Relaxed point defects in In3GaSb4 (I-42m)

Each is one defect in a periodic cell, named by the atoms that it adds and removes. Nearby atoms may have rearranged, and its site needn't be the most stable one. Unless it was free, the lattice is the bulk crystal's, which may come from another functional.

Cd in place of one In atom (CdGa16In47Sb64, charge -1), relaxed in r2SCAN+rVV10:
128
Lattice="0 -12.8386 -12.8131 -12.8386 0 -12.8131 12.8386 0 -12.8131" pbc="T T T"
Cd 0.002 -12.837 -38.429
Sb 1.541 -11.299 -33.597
In -3.211 -9.631 -32.03
In 3.204 -9.637 -32.032
Sb -1.52 -11.319 -30.5
Sb 4.898 -11.311 -30.49
Sb 1.529 -7.944 -30.49
In -3.211 -12.835 -28.836
In -0.003 -9.627 -28.835
In 6.427 -9.635 -28.823
In 3.204 -6.413 -28.824
Sb -4.754 -11.171 -27.166
Sb 1.673 -11.165 -27.171
Sb 8.106 -11.163 -27.168
Sb -1.674 -8.089 -27.166
Sb 4.748 -8.091 -27.172
Sb 1.672 -4.737 -27.168
Ga -3.215 -9.629 -25.635
Ga 3.213 -9.627 -25.634
Ga 9.644 -9.643 -25.604
In -6.419 -6.419 -25.617
In -0.004 -6.404 -25.612
In 6.42 -6.423 -25.608
Ga 3.195 -3.203 -25.606
Sb -1.688 -11.152 -24.076
Sb 4.739 -11.155 -24.08
Sb 11.175 -11.175 -24.104
Sb -8.115 -11.147 -24.077
Sb -4.734 -8.102 -24.076
Sb 1.684 -8.1 -24.081
Sb 8.104 -8.103 -24.087
Sb -1.691 -4.718 -24.078
Sb 4.738 -4.74 -24.088
Sb 1.668 -1.666 -24.107
In 3.213 -12.836 -22.416
In 9.644 -12.807 -22.441
In -6.424 -9.634 -22.428
In 0.003 -9.626 -22.417
In 6.429 -9.629 -22.421
In 12.809 -9.641 -22.444
In -3.202 -6.41 -22.429
In 3.213 -6.414 -22.421
In 9.629 -6.427 -22.421
In 0.032 -3.193 -22.445
In 6.412 -3.212 -22.423
In 3.199 -0.032 -22.442
Sb -4.883 -11.296 -20.758
Sb 1.534 -11.304 -20.751
Sb 7.957 -11.313 -20.761
Sb -7.956 -7.958 -20.763
Sb -1.543 -7.956 -20.76
Sb 4.881 -7.962 -20.762
Sb 11.311 -7.96 -20.761
Sb -4.883 -4.882 -20.763
Sb 1.528 -4.881 -20.767
Sb 7.957 -4.882 -20.763
Sb -1.54 -1.541 -20.78
Sb 4.882 -1.529 -20.761
Ga 0.002 -0.001 -19.255
In -3.202 -9.636 -19.196
In 3.211 -9.631 -19.198
Ga -6.419 -6.42 -19.228
Ga 0.001 -6.418 -19.232
Ga 6.419 -6.422 -19.229
In -9.638 -3.205 -19.195
In -3.204 -3.206 -19.217
In 3.211 -3.214 -19.217
In 9.626 -3.214 -19.198
Sb -1.523 -11.312 -17.653
Sb 4.895 -11.326 -17.672
Sb -4.894 -7.944 -17.671
Sb 1.516 -7.942 -17.676
Sb 7.945 -7.948 -17.673
Sb -7.943 -4.896 -17.672
Sb -1.527 -4.898 -17.677
Sb 4.895 -4.894 -17.674
Sb 11.323 -4.896 -17.672
Sb -4.896 -1.53 -17.675
Sb 1.523 -1.521 -17.685
Sb 7.946 -1.514 -17.671
In 3.193 -12.806 -15.995
In 0.035 -9.642 -15.997
In 6.414 -9.631 -16.018
In -3.202 -6.426 -16.009
In 3.211 -6.424 -16.018
In 9.628 -6.415 -16.019
In -6.427 -3.204 -16.009
In 0.004 -3.212 -16.022
In 6.425 -3.209 -16.018
In 12.805 -3.194 -15.994
In 3.213 -0.002 -16.022
In 9.645 -0.029 -15.996
Sb -1.675 -8.106 -14.357
Sb 4.755 -8.086 -14.352
Sb -4.751 -4.751 -14.359
Sb 1.671 -4.752 -14.352
Sb 8.086 -4.753 -14.352
Sb -8.109 -1.678 -14.357
Sb -1.676 -1.676 -14.359
Sb 4.753 -1.67 -14.352
Sb 1.658 -11.178 -14.327
Sb 11.179 -1.656 -14.325
Ga 3.205 -9.638 -12.852
Ga 9.635 -3.2 -12.852
In 0.001 -6.44 -12.801
Ga -3.214 -3.216 -12.821
Ga 3.214 -3.214 -12.821
In -6.44 -0.004 -12.801
In -0.001 -0.002 -12.802
In 6.438 0 -12.799
Sb 1.695 -8.118 -11.267
Sb -1.683 -4.74 -11.268
Sb 4.736 -4.737 -11.261
Sb -4.738 -1.685 -11.269
Sb 1.688 -1.687 -11.264
Sb 8.119 -1.691 -11.263
In 3.204 -6.426 -9.613
In -0.002 -3.211 -9.603
In 6.426 -3.203 -9.614
In -3.213 -0.003 -9.603
Sb 1.54 -4.884 -7.945
Sb -1.538 -1.537 -7.937
Sb 4.881 -1.544 -7.944
Ga -0.001 -6.421 -6.415
Ga -6.418 -0.001 -6.415
Ga -0.002 -0.001 -6.393
Ga 6.418 -0.002 -6.414
Sb 1.525 -1.525 -4.839

One Sb vacancy (Ga6In18Sb23, charge -1), relaxed in r2SCAN+rVV10:
47
Lattice="3.2096 -9.6289 -6.4066 3.2096 9.6289 -6.4066 9.6289 -3.2096 6.4066" pbc="T T T"
In 6.413 0.05 -12.701
In 6.386 -3.166 -9.61
In 6.937 2.422 -8.674
Sb 7.908 -4.886 -7.973
Sb 5.065 4.781 -8.016
Sb 4.773 -1.635 -7.894
Sb 11.331 -1.516 -7.892
Ga 6.323 0.278 -6.83
In 9.551 -3.17 -6.43
Ga 6.428 6.419 -6.379
Ga 6.373 -6.361 -6.329
Ga 12.901 -0.044 -6.253
In 3.209 -3.381 -6.244
Sb 7.839 -1.325 -5.107
Sb 11.209 1.606 -5.007
Sb 7.983 4.781 -4.966
Sb 11.279 -4.849 -4.906
Sb 4.828 1.528 -4.941
Sb 7.982 -7.906 -4.848
Sb 4.957 8.051 -4.73
Sb 4.769 -5.147 -4.57
Sb 14.578 -1.439 -4.579
In 6.404 -3.142 -3.403
In 9.582 0.021 -3.315
In 6.367 3.2 -3.261
In 9.656 -6.36 -3.169
In 12.864 -3.236 -3.236
In 3.183 0.012 -3.194
In 12.848 3.151 -3.249
In 6.426 -9.39 -3.006
Sb 8.088 -4.619 -1.625
Sb 4.745 -1.686 -1.578
Sb 11.171 -1.628 -1.632
Sb 8.063 1.684 -1.582
Sb 11.138 -8.126 -1.5
Sb 1.676 1.692 -1.509
Sb 11.21 4.756 -1.51
In 6.241 -6.562 -0.523
Ga 9.657 -3.165 -0.056
In 12.835 0.08 -0.054
In 6.41 -0.02 -0.017
Ga 9.596 3.233 -0.033
Sb 11.159 -4.744 1.524
Sb 8.114 -1.665 1.54
Sb 11.137 1.714 1.521
In 6.406 -3.26 3.132
In 9.64 0.018 3.224

One Sb vacancy (Ga6In18Sb23, charge -3), loosely relaxed in r2SCAN+rVV10:
47
Lattice="3.2096 -9.6289 -6.4066 3.2096 9.6289 -6.4066 9.6289 -3.2096 6.4066" pbc="T T T"
In 6.378 -3.103 -9.596
In 7.03 2.342 -9.119
Sb 7.921 -4.84 -7.968
Sb 11.173 -1.363 -8.034
Sb 5.127 4.636 -8.045
Sb 4.935 -1.464 -7.817
In 9.261 2.786 -6.837
Ga 6.625 0.553 -6.74
In 9.585 -3.106 -6.439
In 3.247 3.267 -6.397
Ga 6.399 6.331 -6.391
Ga 6.416 -6.339 -6.34
In 3.278 -3.277 -6.326
In 15.973 -3.224 -6.337
Ga 12.819 -0.023 -6.345
Sb 7.871 -1.364 -5.005
Sb 8.024 4.784 -4.962
Sb 7.98 -7.94 -4.87
Sb 11.284 -4.823 -4.894
Sb 4.853 1.519 -4.855
Sb 11.245 1.597 -4.94
Sb 4.933 7.988 -4.853
Sb 14.472 -1.45 -4.717
Sb 4.809 -5.06 -4.638
In 6.474 -3.186 -3.289
In 9.652 -0.03 -3.263
In 9.614 -6.347 -3.187
In 12.889 -3.233 -3.186
In 12.908 3.071 -3.194
In 6.381 3.255 -3.241
In 9.522 6.427 -3.236
In 6.098 -9.207 -3.129
In 3.197 0.024 -3.14
Sb 8.083 1.671 -1.594
Sb 11.164 4.732 -1.583
Sb 11.15 -8.079 -1.508
Sb 8.02 -4.769 -1.489
Sb 4.743 -1.725 -1.543
Sb 11.18 -1.673 -1.531
Sb 1.653 1.692 -1.473
Ga 9.626 -3.243 -0.015
In 6.422 -0.02 -0.018
Ga 9.586 3.229 -0.031
Sb 11.142 1.73 1.54
Sb 11.18 -4.77 1.58
Sb 8.103 -1.687 1.563
In 9.634 0.018 3.231

One Sb vacancy (Ga6In18Sb23, charge -2, atomic moments summing to 0.5 μB), relaxed in r2SCAN+rVV10:
47
Lattice="3.2096 -9.6289 -6.4066 3.2096 9.6289 -6.4066 9.6289 -3.2096 6.4066" pbc="T T T"
In 6.387 -3.142 -9.632
In 7.39 2.048 -8.432
Sb 5.16 4.639 -8.153
Sb 7.893 -4.863 -7.972
Sb 11.253 -1.437 -7.959
Sb 4.767 -1.61 -7.906
Ga 6.292 0.224 -6.69
In 9.557 -3.14 -6.458
Ga 6.361 6.356 -6.476
Ga 6.367 -6.337 -6.326
In 3.243 -3.386 -6.256
In 15.959 -3.128 -6.294
Ga 12.874 -0.06 -6.285
Sb 7.838 -1.363 -5.05
Sb 11.227 1.618 -4.99
Sb 7.986 -7.924 -4.885
Sb 11.27 -4.816 -4.902
Sb 4.783 1.557 -4.896
Sb 7.938 4.888 -4.9
Sb 4.906 7.986 -4.884
Sb 4.737 -5.178 -4.551
Sb 14.599 -1.341 -4.558
In 6.375 -3.179 -3.395
In 12.886 -3.178 -3.265
In 9.595 0.03 -3.309
In 6.27 -9.414 -3.178
In 9.642 -6.374 -3.187
In 3.158 0.014 -3.174
In 12.881 3.111 -3.206
In 6.361 3.222 -3.247
Sb 8.099 -4.62 -1.615
Sb 4.737 -1.695 -1.581
Sb 11.173 -1.625 -1.618
Sb 8.071 1.698 -1.59
Sb 11.141 -8.119 -1.512
Sb 1.655 1.699 -1.496
Sb 11.187 4.768 -1.549
In 6.249 -6.407 -0.334
In 12.868 0.113 -0.103
Ga 9.671 -3.173 -0.044
In 6.419 -0.019 -0.039
Ga 9.588 3.263 -0.034
Sb 11.165 -4.768 1.534
Sb 8.117 -1.665 1.535
Sb 11.143 1.726 1.495
In 6.379 -3.187 3.179
In 9.649 0.028 3.207

One Sb vacancy (Ga6In18Sb23, atomic moments summing to 0.5 μB), relaxed in r2SCAN+rVV10:
47
Lattice="3.2096 -9.6289 -6.4066 3.2096 9.6289 -6.4066 9.6289 -3.2096 6.4066" pbc="T T T"
In 6.429 -0.043 -12.764
In 6.5 -3.172 -9.677
In 6.795 2.865 -9.469
In 9.206 0.64 -9.269
Sb 11.146 -1.352 -8.074
Sb 7.975 -4.886 -8.007
Sb 4.82 -1.622 -8.004
Sb 5.054 4.774 -8.003
In 9.483 2.919 -6.805
In 9.665 -3.182 -6.512
Ga 6.477 -6.392 -6.405
Ga 12.799 -0.037 -6.416
Ga 6.417 6.423 -6.354
Ga 6.096 -0.297 -6.146
Sb 8.033 4.79 -5.01
Sb 11.339 -4.844 -4.921
Sb 8.011 -1.531 -4.871
Sb 11.264 1.546 -4.934
Sb 7.895 -7.942 -4.789
Sb 4.906 -4.929 -4.832
Sb 14.442 -1.495 -4.828
Sb 4.86 1.59 -4.834
Sb 5.019 8.112 -4.733
In 9.639 -6.346 -3.26
In 6.431 -3.204 -3.208
In 12.844 -3.167 -3.238
In 3.18 0.015 -3.16
In 9.646 0.057 -3.185
In 6.511 3.244 -3.22
Sb 11.11 -8.106 -1.582
Sb 11.147 -1.69 -1.557
Sb 11.181 4.752 -1.583
Sb 8.085 -4.753 -1.546
Sb 4.737 -1.677 -1.54
Sb 1.668 1.701 -1.505
Sb 8.076 1.672 -1.497
In 12.847 0.026 -0.074
In 12.775 -6.51 0.037
Ga 9.611 -3.22 0.005
Ga 9.664 3.226 -0.022
In 6.371 -0.009 0.055
Sb 11.171 -4.741 1.548
Sb 11.201 1.699 1.519
Sb 8.112 -1.659 1.558
In 6.354 -3.193 3.142
In 9.666 -6.493 3.168
In 9.661 0.028 3.212

One Sb vacancy (Ga16In48Sb63, charge +1), relaxed in r2SCAN+rVV10:
127
Lattice="0 -12.8386 -12.8131 -12.8386 0 -12.8131 12.8386 0 -12.8131" pbc="T T T"
In 2.741 -12.358 -35.11
In 0.514 -10.133 -35.092
Sb 4.918 -11.362 -30.483
Sb -1.589 -11.274 -30.476
Sb 1.48 -7.929 -30.486
In 3.186 -12.834 -28.807
In 0.004 -9.653 -28.808
Sb -4.794 -11.152 -27.16
Sb 1.664 -11.174 -27.153
Sb 8.135 -11.184 -27.155
Sb -1.689 -8.091 -27.2
Sb 4.749 -8.091 -27.166
Sb 1.657 -4.708 -27.16
Ga -3.216 -9.63 -25.66
Ga 3.211 -9.629 -25.643
In -0.008 -6.424 -25.64
In 6.431 -6.414 -25.604
Sb -8.185 -11.151 -24.073
Sb -1.696 -11.153 -24.1
Sb 4.737 -11.162 -24.103
Sb -4.739 -8.103 -24.108
Sb 1.676 -8.103 -24.104
Sb 8.124 -8.118 -24.09
Sb -1.692 -4.736 -24.11
Sb 4.725 -4.72 -24.093
Sb 11.268 -11.158 -24.026
Sb 1.679 -1.578 -24.039
In 9.608 -12.801 -22.48
In -6.413 -9.671 -22.484
In 3.211 -6.425 -22.452
In 0.035 -3.227 -22.483
In -0.003 -9.633 -22.445
In 6.416 -9.631 -22.448
In 9.729 -6.522 -22.414
In -3.204 -6.43 -22.45
In 6.331 -3.122 -22.419
Sb 11.533 -8.181 -20.902
Sb -7.905 -7.908 -20.851
Sb 4.671 -1.325 -20.9
Sb -4.894 -11.312 -20.785
Sb 1.53 -11.308 -20.784
Sb 7.947 -11.306 -20.782
Sb -1.541 -7.962 -20.782
Sb 4.887 -7.952 -20.787
Sb -4.893 -4.894 -20.798
Sb 1.526 -4.897 -20.791
Sb 7.958 -4.891 -20.847
Sb -1.58 -1.58 -20.843
In 9.652 -9.588 -19.317
Ga -0.005 -6.43 -19.252
Ga 6.437 -6.401 -19.285
In 3.238 -3.193 -19.322
In 9.61 -3.233 -19.257
In -3.214 -9.642 -19.232
In 3.21 -9.629 -19.238
Ga -6.403 -6.407 -19.219
In -3.24 -3.243 -19.204
In -9.389 -9.396 -19.015
Ga -0.311 -0.305 -18.959
Sb -1.525 -11.319 -17.7
Sb 4.889 -11.315 -17.698
Sb -4.888 -7.956 -17.685
Sb 1.523 -7.95 -17.699
Sb 7.966 -7.94 -17.738
Sb -7.952 -4.892 -17.686
Sb -1.53 -4.909 -17.689
Sb 4.894 -4.87 -17.742
Sb 11.311 -4.927 -17.737
Sb 1.563 -1.585 -17.669
Sb -4.906 -1.532 -17.689
Sb 7.915 -1.534 -17.734
In 6.433 -9.622 -16.077
In 3.214 -6.403 -16.079
In 9.623 -6.416 -16.058
In 6.416 -3.217 -16.058
In 3.196 -12.83 -16.038
In -6.391 -9.624 -15.99
In 0.008 -9.643 -16.039
In -9.62 -6.396 -15.995
In -3.209 -6.433 -16.015
In -0.018 -3.262 -15.987
In -6.429 -3.213 -16.017
In -3.263 -0.02 -15.983
Sb 1.673 -11.165 -14.36
Sb -1.664 -8.115 -14.371
Sb 4.762 -8.072 -14.43
Sb -4.75 -4.754 -14.371
Sb 8.085 -4.75 -14.388
Sb -8.112 -1.666 -14.375
Sb -1.688 -1.689 -14.357
Sb 4.745 -1.689 -14.385
Sb 11.137 -1.702 -14.423
Sb 1.684 -4.795 -14.346
Ga 3.241 -9.594 -12.88
Ga 9.62 -3.214 -12.859
In 12.799 -0.033 -12.856
Ga -3.147 -9.645 -12.787
In -0.005 -6.478 -12.776
In 6.414 -6.424 -12.835
Ga -9.639 -3.153 -12.793
Ga -3.227 -3.234 -12.818
Ga 3.208 -3.218 -12.845
In -6.471 -0.007 -12.781
In -0.017 -0.018 -12.798
In 6.415 -0.01 -12.825
Sb 1.684 -8.194 -11.252
Sb -1.68 -4.76 -11.276
Sb 4.735 -4.74 -11.294
Sb -4.754 -1.684 -11.281
Sb 1.686 -1.696 -11.286
Sb 8.101 -1.691 -11.292
In 3.169 -6.418 -9.672
In -0.002 -3.218 -9.633
In 6.407 -3.207 -9.634
In -3.216 -0.006 -9.634
In 3.205 -0.002 -9.632
Sb 1.534 -4.894 -7.971
Sb -1.544 -1.546 -7.975
Sb 4.88 -1.537 -7.968
Ga -0.03 -6.465 -6.509
Ga -6.461 -0.037 -6.505
In 3.203 -3.213 -6.419
Ga -0.007 -0.01 -6.446
Ga 6.412 -0.002 -6.436
Sb 1.523 -1.528 -4.886
In -0.009 -3.229 -3.259
In -3.229 -0.01 -3.259

In in place of one Ga atom (Ga15In49Sb64), relaxed in r2SCAN+rVV10:
128
Lattice="0 -12.8386 -12.8131 -12.8386 0 -12.8131 12.8386 0 -12.8131" pbc="T T T"
Sb 1.612 -11.227 -33.651
Sb 4.9 -11.317 -30.485
Sb 1.528 -7.948 -30.485
Sb -1.601 -11.237 -30.405
In 0.008 -9.606 -28.8
In -3.203 -6.424 -28.831
Sb -4.759 -11.165 -27.153
Sb 1.68 -11.168 -27.165
Sb 8.095 -11.165 -27.169
Sb -1.671 -8.084 -27.152
Sb 4.749 -8.092 -27.168
Sb 1.676 -4.747 -27.169
In 6.424 -12.836 -25.615
Ga -3.21 -9.63 -25.632
Ga 3.215 -9.63 -25.633
In -6.418 -6.422 -25.619
In 0.006 -6.421 -25.617
In 6.421 -6.419 -25.614
In 0.001 0 -25.615
Sb -8.094 -11.151 -24.096
Sb -1.683 -11.153 -24.081
Sb 4.74 -11.153 -24.078
Sb 11.155 -11.149 -24.085
Sb -4.732 -8.106 -24.08
Sb 1.69 -8.105 -24.083
Sb 8.109 -8.105 -24.081
Sb -1.686 -4.746 -24.099
Sb 4.734 -4.733 -24.081
Sb 1.689 -1.687 -24.085
In 9.605 -12.833 -22.453
In 0.004 -3.235 -22.455
In 3.213 -12.837 -22.423
In -6.419 -9.63 -22.425
In 0.001 -9.626 -22.424
In 6.426 -9.628 -22.421
In -9.628 -6.423 -22.423
In -3.208 -6.418 -22.427
In 3.211 -6.42 -22.423
Sb -4.884 -11.304 -20.764
Sb 1.538 -11.3 -20.763
Sb 7.964 -11.301 -20.762
Sb -1.54 -7.956 -20.763
Sb 4.884 -7.956 -20.764
Sb 11.307 -7.957 -20.763
Sb -7.945 -7.949 -20.763
Sb -4.893 -4.892 -20.767
Sb 1.534 -4.882 -20.767
Sb 7.955 -4.882 -20.765
Sb -1.609 -1.61 -20.845
Sb 4.878 -1.537 -20.763
Ga 6.423 -12.834 -19.229
In -9.602 -9.61 -19.205
In -3.211 -9.63 -19.21
In 3.209 -9.626 -19.209
In 9.613 -9.605 -19.21
Ga -6.418 -6.42 -19.227
Ga -0.006 -6.415 -19.231
Ga 6.423 -6.422 -19.233
In -9.625 -3.209 -19.209
In -3.234 -3.23 -19.217
In 3.233 -3.239 -19.214
In 9.63 -3.214 -19.209
In 0.004 -0.003 -19.222
Sb -1.522 -11.314 -17.676
Sb 4.897 -11.312 -17.676
Sb -4.892 -7.941 -17.674
Sb 1.521 -7.938 -17.678
Sb 7.937 -7.934 -17.674
Sb -7.94 -4.896 -17.675
Sb -1.523 -4.885 -17.677
Sb 4.909 -4.909 -17.675
Sb 11.319 -4.899 -17.675
Sb -4.891 -1.523 -17.678
Sb 7.945 -1.526 -17.675
Sb 1.61 -1.607 -17.595
In 3.212 -12.836 -16.018
In -6.414 -9.627 -16.017
In 0.001 -9.625 -16.019
In 6.423 -9.628 -16.019
In -9.626 -6.418 -16.017
In -3.206 -6.412 -16.023
In 3.208 -6.417 -16.02
In -12.835 -3.21 -16.017
In -6.416 -3.207 -16.021
In -0.002 -3.233 -15.989
In 6.421 -3.213 -16.02
In -3.237 -0.004 -15.988
In 3.245 -0.002 -15.986
Sb 1.672 -11.165 -14.357
Sb -1.674 -8.087 -14.362
Sb 4.747 -8.091 -14.364
Sb 8.095 -4.752 -14.364
Sb -4.746 -4.746 -14.357
Sb -8.09 -1.673 -14.36
Sb 11.167 -1.673 -14.358
Sb 1.673 -4.759 -14.343
Sb -1.673 -1.673 -14.35
Sb 4.764 -1.681 -14.339
Ga -3.206 -9.626 -12.827
Ga 3.213 -9.627 -12.83
In -0.004 -6.421 -12.804
Ga -9.626 -3.209 -12.826
Ga -3.211 -3.211 -12.819
Ga 3.211 -3.215 -12.819
Ga 9.628 -3.213 -12.831
In -6.421 -0.004 -12.802
In 0.003 -0.001 -12.802
Sb 1.689 -8.094 -11.285
Sb -1.685 -4.735 -11.267
Sb 4.734 -4.737 -11.266
Sb -4.735 -1.686 -11.267
Sb 1.69 -1.686 -11.267
Sb 8.099 -1.689 -11.283
In 0.002 -9.603 -9.638
In -3.207 -6.419 -9.608
In -6.421 -3.207 -9.609
In 0.002 -3.21 -9.611
In 6.419 -3.207 -9.615
In -9.604 -0.001 -9.636
In -3.208 0 -9.611
Sb 1.541 -4.881 -7.949
Sb -1.537 -1.538 -7.95
Sb 4.887 -1.535 -7.948
Ga 0.007 -6.422 -6.416
Ga -6.42 -0.004 -6.417
Ga 0.001 0 -6.418
Sb 1.526 -1.523 -4.862
In -3.208 0.001 -3.206

Ga in place of one In atom (Ga17In47Sb64), relaxed in r2SCAN+rVV10:
128
Lattice="0 -12.8386 -12.8131 -12.8386 0 -12.8131 12.8386 0 -12.8131" pbc="T T T"
In 0.001 -12.824 -38.394
In -3.187 -12.822 -35.23
In 3.195 -12.823 -35.233
Sb 1.462 -11.229 -33.658
Ga -0.005 -12.818 -32.075
In -3.187 -9.632 -32.051
In 3.183 -9.632 -32.056
Sb -1.523 -11.318 -30.494
Sb 4.883 -11.309 -30.501
Sb 1.524 -7.948 -30.493
In 3.209 -12.835 -28.836
In -0.001 -9.631 -28.833
In 6.423 -9.635 -28.829
Sb -4.746 -11.168 -27.171
Sb 1.669 -11.169 -27.172
Sb 8.107 -11.169 -27.153
Sb -1.674 -8.096 -27.172
Sb 4.743 -8.097 -27.174
Sb 1.671 -4.755 -27.174
Ga -3.21 -9.631 -25.637
Ga 3.208 -9.634 -25.639
In -6.417 -6.422 -25.618
In 0 -6.426 -25.617
In 6.417 -6.426 -25.619
Sb -8.101 -11.158 -24.079
Sb -1.685 -11.153 -24.081
Sb 4.732 -11.156 -24.081
Sb -4.731 -8.106 -24.081
Sb 1.687 -8.109 -24.083
Sb 8.103 -8.106 -24.079
Sb -1.682 -4.738 -24.082
Sb 4.735 -4.74 -24.079
Sb 1.695 -1.694 -24.078
Sb 11.226 -11.088 -23.998
In -3.211 -12.835 -22.423
In -6.419 -9.626 -22.422
In 0 -9.63 -22.425
In 6.418 -9.633 -22.423
Ga 12.837 -9.634 -22.426
In -3.207 -6.421 -22.423
In 3.21 -6.425 -22.423
In 9.65 -6.442 -22.421
In 0.006 -3.219 -22.424
Sb -4.884 -11.301 -20.762
Sb 1.533 -11.304 -20.763
Sb 7.953 -11.308 -20.761
Sb -7.962 -7.955 -20.768
Sb -1.538 -7.961 -20.763
Sb 4.881 -7.962 -20.76
Sb 11.377 -8.039 -20.844
Sb -4.886 -4.887 -20.766
Sb 1.539 -4.89 -20.758
Sb 7.969 -4.895 -20.761
Sb -1.54 -1.553 -20.761
Sb 4.872 -1.532 -20.759
In -3.21 -9.632 -19.208
In 3.206 -9.634 -19.208
Ga -6.424 -6.424 -19.231
Ga -0.001 -6.426 -19.227
Ga 6.42 -6.424 -19.227
In -9.631 -3.211 -19.207
In -3.215 -3.221 -19.204
In 3.209 -3.216 -19.203
In 9.63 -3.212 -19.204
Sb -1.523 -11.314 -17.673
Sb 4.892 -11.316 -17.67
Sb -4.896 -7.946 -17.675
Sb 1.523 -7.949 -17.67
Sb 7.956 -7.95 -17.683
Sb -7.944 -4.897 -17.677
Sb -1.523 -4.901 -17.67
Sb 4.898 -4.9 -17.667
Sb 11.319 -4.915 -17.692
Sb -4.896 -1.528 -17.674
Sb 1.524 -1.509 -17.691
Sb 7.945 -1.523 -17.668
In 0 -9.633 -16.012
In 6.415 -9.626 -16.012
In -9.629 -6.424 -16.024
In -3.212 -6.424 -16.014
In 3.207 -6.421 -16.012
In 9.631 -6.42 -16.021
In -6.421 -3.213 -16.018
In 0.004 -3.208 -16.019
In 6.421 -3.209 -16.016
In 12.835 -3.214 -16.019
In -3.21 0.001 -16.022
Sb -1.674 -8.095 -14.351
Sb -4.751 -4.751 -14.357
Sb 8.094 -4.747 -14.359
Sb -8.093 -1.677 -14.358
Sb -1.675 -1.672 -14.36
Sb 4.746 -1.671 -14.362
Sb 1.67 -11.17 -14.346
Sb 4.728 -8.094 -14.337
Sb 1.666 -4.761 -14.343
Sb 11.171 -1.663 -14.343
Ga -3.184 -9.633 -12.793
Ga 3.182 -9.632 -12.79
In -0.004 -6.444 -12.773
Ga -9.628 -3.219 -12.827
Ga -3.213 -3.21 -12.827
Ga 3.207 -3.21 -12.828
Ga 9.632 -3.21 -12.821
In -6.419 -0.004 -12.807
In -0.003 -0.001 -12.803
In 6.42 -0.002 -12.802
Sb -1.691 -4.732 -11.267
Sb 4.723 -4.746 -11.273
Sb -4.732 -1.684 -11.268
Sb 1.685 -1.686 -11.271
Sb 8.118 -1.674 -11.266
Sb 1.611 -8.177 -11.186
In 3.187 -6.434 -9.616
In -6.417 -3.212 -9.609
In -0.005 -3.204 -9.613
In 6.418 -3.21 -9.617
In 3.207 -0.001 -9.611
Sb 1.535 -4.876 -7.953
Sb 4.879 -1.54 -7.951
Sb -1.542 -1.537 -7.949
Ga 0.005 -6.448 -6.449
Ga -6.42 0 -6.413
Ga -0.003 -0.002 -6.416
Ga 6.415 -0.004 -6.412
Sb 1.522 -1.524 -4.859
In -3.205 0.001 -3.199
In 3.207 -0.001 -3.199
